Relaxed structures from a DFT study of Cp adsorbed on Ni-terminated δ-Ni2Si(100) (axes b < a < c)

They can include metastable forms and reference structures, such as a clean host or a free molecule. Learned potentials proposed many of the starting structures, and made any amorphous part.

A slab (C5H5Ni48Si24), relaxed in rev-vdW-DF2 with the first 32 atoms held:
82
Lattice="10.2355 0 0 -0.551 10.2207 0 0 0 22.5" pbc="T T F"
Ni 0.311 1.679 6
Ni 7.85 4.234 6
Ni 5.154 6.789 6
Ni 2.457 9.344 6
Ni 4.737 0.949 6.646
Ni 2.041 3.504 6.646
Ni 9.58 6.059 6.646
Ni 6.883 8.614 6.646
Si 9.008 0.055 6.872
Si 6.311 2.61 6.872
Si 3.615 5.165 6.872
Si 0.918 7.72 6.872
Si 2.542 1.332 7.232
Si -0.155 3.887 7.232
Si 7.384 6.443 7.232
Si 4.687 8.998 7.232
Ni 8.507 2.226 7.459
Ni 5.81 4.782 7.459
Ni 3.114 7.337 7.459
Ni 0.417 9.892 7.459
Ni 6.777 0.401 8.104
Ni 4.081 2.956 8.104
Ni 1.384 5.511 8.104
Ni 8.923 8.067 8.104
Ni 0.762 2.154 8.508
Ni 8.3 4.709 8.508
Ni 5.604 7.264 8.508
Ni 2.907 9.819 8.508
Ni 9.268 0.329 9.154
Ni 6.571 2.884 9.154
Ni 3.874 5.439 9.154
Ni 1.178 7.994 9.154
Si 7.134 8.88 9.239
Si 2.301 3.778 9.348
Si 4.984 1.232 9.352
Si 9.849 6.321 9.351
Si 8.732 2.471 9.776
Si 6.035 5.02 9.792
Si 3.34 7.574 9.792
Si 0.649 10.129 9.776
Ni 2.772 1.582 9.939
Ni 0.082 4.13 9.939
Ni 7.624 6.69 9.889
Ni 4.921 9.25 9.889
Ni 4.502 3.402 10.54
Ni 1.806 5.956 10.54
Ni 7.144 0.879 10.585
Ni 9.38 8.459 10.585
Ni 0.351 1.72 11.049
Ni 7.891 4.275 11.039
Ni 2.496 9.388 11.039
Ni 5.186 6.824 11.081
Ni 6.876 8.607 11.434
Ni 4.729 0.902 11.599
Ni 2.033 3.495 11.58
Ni 9.533 6.048 11.599
Si 8.997 0.043 11.883
Ni 8.475 2.223 12.231
Ni 5.797 4.737 12.24
Si 7.353 6.438 12.191
Ni 3.07 7.321 12.24
Si 4.684 8.967 12.191
Ni 0.415 9.86 12.231
Si 2.532 1.326 12.272
Si 6.228 2.504 12.252
Si -0.161 3.877 12.272
Si 3.559 5.106 12.299
Si 0.817 7.631 12.252
Ni 4.047 2.919 12.902
Ni 1.349 5.476 12.902
Ni 6.869 0.239 12.989
Ni 8.756 8.15 12.989
C 7.596 8.291 14.748
C 6.522 9.31 14.748
C 7.699 0.363 14.948
C 8.835 8.983 14.948
C 9.108 0.158 15.025
H 7.402 7.269 15.072
H 5.511 9.063 15.072
H 9.851 0.942 15.169
H 7.196 1.282 15.254
H -0.457 8.529 15.254

A slab (C5H5Ni48Si24), relaxed in rev-vdW-DF2 with the first 32 atoms held:
82
Lattice="10.2355 0 0 -0.551 10.2207 0 0 0 22.5" pbc="T T F"
Ni 0.311 1.679 6
Ni 7.85 4.234 6
Ni 5.154 6.789 6
Ni 2.457 9.344 6
Ni 4.737 0.949 6.646
Ni 2.041 3.504 6.646
Ni 9.58 6.059 6.646
Ni 6.883 8.614 6.646
Si 9.008 0.055 6.872
Si 6.311 2.61 6.872
Si 3.615 5.165 6.872
Si 0.918 7.72 6.872
Si 2.542 1.332 7.232
Si -0.155 3.887 7.232
Si 7.384 6.443 7.232
Si 4.687 8.998 7.232
Ni 8.507 2.226 7.459
Ni 5.81 4.782 7.459
Ni 3.114 7.337 7.459
Ni 0.417 9.892 7.459
Ni 6.777 0.401 8.104
Ni 4.081 2.956 8.104
Ni 1.384 5.511 8.104
Ni 8.923 8.067 8.104
Ni 0.762 2.154 8.508
Ni 8.3 4.709 8.508
Ni 5.604 7.264 8.508
Ni 2.907 9.819 8.508
Ni 9.268 0.329 9.154
Ni 6.571 2.884 9.154
Ni 3.874 5.439 9.154
Ni 1.178 7.994 9.154
Si 2.283 3.761 9.261
Si 5.005 1.212 9.353
Si 9.827 6.339 9.351
Si 7.145 8.89 9.372
Si 6.059 5.05 9.718
Si 3.365 7.598 9.732
Si 8.726 2.482 9.808
Si 0.661 10.127 9.806
Ni 2.788 1.578 9.921
Ni 0.072 4.141 9.925
Ni 7.625 6.693 9.958
Ni 4.925 9.25 9.958
Ni 7.208 0.831 10.534
Ni 9.337 8.515 10.533
Ni 4.62 3.378 10.589
Ni 1.767 6.058 10.553
Ni 5.171 6.806 11.021
Ni 0.337 1.703 11.056
Ni 7.715 4.277 11.132
Ni 2.509 9.239 11.112
Ni 2.007 3.46 11.475
Ni 4.676 0.943 11.598
Ni 9.579 5.995 11.597
Ni 6.852 8.583 11.606
Si 3.573 5.132 11.669
Si 2.505 1.294 12.248
Ni 8.463 2.191 12.227
Si 6.22 2.576 12.21
Si 0.886 7.619 12.249
Ni 0.386 9.84 12.226
Si -0.186 3.846 12.251
Si 7.366 6.408 12.282
Si 4.657 8.981 12.29
Si 8.383 10.193 12.317
Ni 3.16 7.207 12.542
Ni 5.65 4.857 12.589
Ni 6.718 0.386 12.886
Ni 1.474 5.381 12.914
Ni 8.905 8.004 12.886
Ni 3.935 3.032 12.955
C 4.797 5.59 14.45
C 3.459 6.183 14.469
C 4.653 4.169 14.68
C 2.51 5.117 14.681
H 5.676 6.173 14.729
C 3.246 3.866 14.774
H 3.285 7.203 14.833
H 5.449 3.539 15.075
H 2.834 2.973 15.243
H 1.546 5.266 15.187

A slab (C5H5Ni48Si24), relaxed in rev-vdW-DF2 with the first 32 atoms held:
82
Lattice="10.2355 0 0 -0.551 10.2207 0 0 0 22.5" pbc="T T F"
Ni 0.311 1.679 6
Ni 7.85 4.234 6
Ni 5.154 6.789 6
Ni 2.457 9.344 6
Ni 4.737 0.949 6.646
Ni 2.041 3.504 6.646
Ni 9.58 6.059 6.646
Ni 6.883 8.614 6.646
Si 9.008 0.055 6.872
Si 6.311 2.61 6.872
Si 3.615 5.165 6.872
Si 0.918 7.72 6.872
Si 2.542 1.332 7.232
Si -0.155 3.887 7.232
Si 7.384 6.443 7.232
Si 4.687 8.998 7.232
Ni 8.507 2.226 7.459
Ni 5.81 4.782 7.459
Ni 3.114 7.337 7.459
Ni 0.417 9.892 7.459
Ni 6.777 0.401 8.104
Ni 4.081 2.956 8.104
Ni 1.384 5.511 8.104
Ni 8.923 8.067 8.104
Ni 0.762 2.154 8.508
Ni 8.3 4.709 8.508
Ni 5.604 7.264 8.508
Ni 2.907 9.819 8.508
Ni 9.268 0.329 9.154
Ni 6.571 2.884 9.154
Ni 3.874 5.439 9.154
Ni 1.178 7.994 9.154
Si 7.135 8.88 9.236
Si 4.986 1.233 9.351
Si 2.301 3.778 9.351
Si 9.85 6.323 9.351
Si 8.731 2.475 9.782
Si 6.036 5.021 9.792
Si 3.34 7.575 9.792
Si 0.653 10.129 9.782
Ni 2.775 1.582 9.942
Ni 0.082 4.133 9.942
Ni 7.626 6.687 9.882
Ni 4.918 9.253 9.882
Ni 4.502 3.402 10.542
Ni 1.806 5.956 10.542
Ni 7.152 0.874 10.57
Ni 9.375 8.467 10.571
Ni 7.892 4.28 11.048
Ni 2.5 9.389 11.048
Ni 0.341 1.71 11.054
Ni 5.194 6.832 11.069
Ni 6.873 8.604 11.434
Ni 4.744 0.906 11.6
Ni 2.025 3.488 11.583
Ni 9.536 6.064 11.6
Si 8.977 0.022 11.928
Ni 8.479 2.223 12.239
Ni 5.793 4.748 12.233
Si 7.358 6.457 12.192
Ni 3.081 7.318 12.233
Si 4.703 8.973 12.193
Ni 0.414 9.863 12.24
Si 2.537 1.32 12.271
Si 6.235 2.519 12.27
Si -0.167 3.882 12.271
Si 3.554 5.101 12.295
Si 0.831 7.639 12.27
Ni 4.048 2.92 12.903
Ni 1.349 5.477 12.903
Ni 6.878 0.307 12.999
Ni 8.823 8.163 13
C 8.29 0.373 14.647
C 8.815 9.57 14.648
H 8.503 1.42 14.869
H -0.387 9.837 14.871
C 8.203 8.316 14.988
C 6.517 9.921 14.986
C 6.805 8.535 15.134
H 6.152 0.176 15.342
H 8.725 7.424 15.34
H 6.07 7.764 15.364

A slab (C5H5Ni48Si24), relaxed in rev-vdW-DF2 with the first 32 atoms held:
82
Lattice="10.2355 0 0 -0.551 10.2207 0 0 0 22.5" pbc="T T F"
Ni 0.311 1.679 6
Ni 7.85 4.234 6
Ni 5.154 6.789 6
Ni 2.457 9.344 6
Ni 4.737 0.949 6.646
Ni 2.041 3.504 6.646
Ni 9.58 6.059 6.646
Ni 6.883 8.614 6.646
Si 9.008 0.055 6.872
Si 6.311 2.61 6.872
Si 3.615 5.165 6.872
Si 0.918 7.72 6.872
Si 2.542 1.332 7.232
Si -0.155 3.887 7.232
Si 7.384 6.443 7.232
Si 4.687 8.998 7.232
Ni 8.507 2.226 7.459
Ni 5.81 4.782 7.459
Ni 3.114 7.337 7.459
Ni 0.417 9.892 7.459
Ni 6.777 0.401 8.104
Ni 4.081 2.956 8.104
Ni 1.384 5.511 8.104
Ni 8.923 8.067 8.104
Ni 0.762 2.154 8.508
Ni 8.3 4.709 8.508
Ni 5.604 7.264 8.508
Ni 2.907 9.819 8.508
Ni 9.268 0.329 9.154
Ni 6.571 2.884 9.154
Ni 3.874 5.439 9.154
Ni 1.178 7.994 9.154
Si 2.283 3.761 9.261
Si 5.006 1.212 9.353
Si 9.827 6.339 9.352
Si 7.145 8.89 9.373
Si 6.059 5.051 9.716
Si 3.365 7.598 9.731
Si 8.726 2.482 9.808
Si 0.661 10.127 9.806
Ni 2.788 1.578 9.922
Ni 0.073 4.141 9.925
Ni 7.625 6.693 9.959
Ni 4.925 9.25 9.959
Ni 7.208 0.83 10.534
Ni 9.336 8.515 10.533
Ni 4.62 3.379 10.589
Ni 1.767 6.059 10.554
Ni 5.171 6.805 11.022
Ni 0.336 1.702 11.056
Ni 7.711 4.277 11.134
Ni 2.508 9.238 11.113
Ni 2.007 3.459 11.475
Ni 4.676 0.942 11.597
Ni 9.578 5.994 11.598
Ni 6.851 8.582 11.607
Si 3.573 5.132 11.668
Si 2.504 1.292 12.248
Ni 8.463 2.19 12.227
Si 6.219 2.576 12.21
Si 0.886 7.618 12.248
Ni 0.386 9.839 12.225
Si -0.186 3.845 12.25
Si 7.365 6.406 12.283
Si 4.656 8.98 12.291
Si 8.382 10.192 12.318
Ni 3.159 7.206 12.544
Ni 5.646 4.857 12.595
Ni 6.717 0.386 12.886
Ni 1.475 5.379 12.915
Ni 8.905 8.003 12.886
Ni 3.934 3.028 12.953
C 4.787 5.609 14.451
C 3.44 6.18 14.472
C 4.665 4.185 14.675
C 2.507 5.1 14.683
H 5.659 6.204 14.723
C 3.262 3.86 14.77
H 3.252 7.196 14.842
H 5.471 3.566 15.07
H 2.867 2.963 15.248
H 1.542 5.231 15.191
